Relaxed point defects in ThPbTe3 (Pnma)

Each is one defect in a periodic cell, named by the atoms that it adds and removes. Nearby atoms may have rearranged, and its site needn't be the most stable one. Unless it was free, the lattice is the bulk crystal's, which may come from another functional.

Na in place of one Pb atom (NaPb11Te36Th12, charge -1), relaxed in r2SCAN+rVV10:
60
Lattice="0 0 12.1718 12.272 0 0 0 13.8515 0" pbc="T T T"
Pb 2.142 3.488 0.432
Pb 2.14 12.688 0.429
Pb 2.14 8.081 0.453
Te 7.507 3.444 0.715
Te 7.509 12.717 0.718
Te 7.522 8.083 0.751
Te 11.616 3.46 1.716
Te 11.619 8.071 1.743
Te 11.616 12.687 1.72
Th 5.969 1.156 2.204
Th 6.004 5.757 2.214
Th 5.997 10.402 2.212
Te 2.757 1.162 2.452
Te 2.78 5.776 2.477
Te 2.778 10.392 2.473
Te 8.908 1.147 3.601
Te 8.924 5.736 3.609
Te 8.922 10.406 3.608
Th 12.127 1.141 3.882
Th 12.146 5.749 3.896
Th 12.145 10.385 3.892
Te 5.464 8.081 4.348
Te 5.447 3.455 4.369
Te 5.449 12.708 4.362
Te 1.414 3.434 5.338
Te 1.412 12.705 5.34
Te 1.406 8.076 5.358
Pb 8.232 3.411 5.646
Pb 8.257 8.07 5.585
Pb 8.237 12.725 5.641
Na 3.909 1.153 6.36
Pb 3.989 5.752 6.614
Pb 3.981 10.429 6.615
Te 10.908 1.16 6.826
Te 10.895 5.764 6.828
Te 10.903 10.408 6.827
Te 6.775 1.151 7.818
Te 6.809 5.78 7.812
Te 6.803 10.372 7.806
Th 0.196 3.471 8.293
Th 0.143 8.09 8.289
Th 0.196 12.711 8.293
Te 3.343 3.467 8.57
Te 3.354 8.086 8.601
Te 3.345 12.704 8.573
Te 9.518 3.467 9.686
Te 9.495 8.075 9.689
Te 9.522 12.675 9.686
Th 6.27 3.427 9.925
Th 6.275 12.718 9.926
Th 6.283 8.073 9.992
Te 0.664 1.159 10.467
Te 0.638 5.792 10.467
Te 0.647 10.376 10.471
Te 4.736 1.151 11.436
Te 4.777 10.392 11.447
Te 4.771 5.765 11.453
Pb 10.122 1.148 11.689
Pb 10.117 5.76 11.711
Pb 10.121 10.389 11.712

Na in place of one Pb atom (NaPb11Te36Th12, charge +1), relaxed in r2SCAN+rVV10:
60
Lattice="0 0 12.1718 12.272 0 0 0 13.8515 0" pbc="T T T"
Pb 2.128 3.488 0.452
Pb 2.113 8.07 0.481
Pb 2.134 12.713 0.532
Te 7.49 3.448 0.726
Te 7.526 8.079 0.733
Te 7.621 12.662 0.891
Te 11.608 3.45 1.731
Te 11.585 8.088 1.728
Te 11.601 12.685 1.767
Th 5.996 1.148 2.246
Th 5.98 5.77 2.195
Th 5.979 10.365 2.218
Te 2.757 1.184 2.51
Te 2.757 5.779 2.478
Te 2.763 10.383 2.507
Te 8.9 1.17 3.613
Te 8.911 5.755 3.584
Te 8.907 10.317 3.626
Th 12.113 1.135 3.908
Th 12.131 5.782 3.891
Th 12.137 10.38 3.915
Te 5.413 12.672 4.348
Te 5.452 3.502 4.35
Te 5.455 8.068 4.393
Te 1.353 3.471 5.357
Te 1.414 8.088 5.359
Te 1.418 12.696 5.456
Pb 8.257 3.523 5.569
Pb 8.264 8.036 5.65
Pb 8.217 12.643 5.571
Na 3.684 1.423 5.852
Pb 4.198 10.422 6.533
Pb 3.98 5.746 6.654
Te 10.776 1.228 6.807
Te 10.881 5.785 6.826
Te 10.85 10.365 6.826
Te 6.375 0.835 7.814
Te 6.794 5.706 7.855
Te 6.925 10.329 7.865
Th 12.221 12.758 8.24
Te 3.995 13.188 8.241
Th 0.162 3.481 8.309
Th 0.174 8.092 8.284
Te 3.325 3.41 8.566
Te 3.385 8.115 8.584
Te 9.417 3.379 9.643
Te 9.536 8.061 9.701
Te 9.504 12.725 9.727
Th 6.159 3.42 10.012
Th 6.294 8.03 9.973
Th 6.415 12.556 10.191
Te 0.78 10.511 10.337
Te 0.705 1.103 10.403
Te 0.626 5.774 10.468
Te 4.708 10.345 11.441
Te 4.771 1.058 11.525
Te 4.711 5.764 11.455
Pb 10.193 1.216 11.733
Pb 10.081 5.72 11.679
Pb 10.27 10.353 11.688
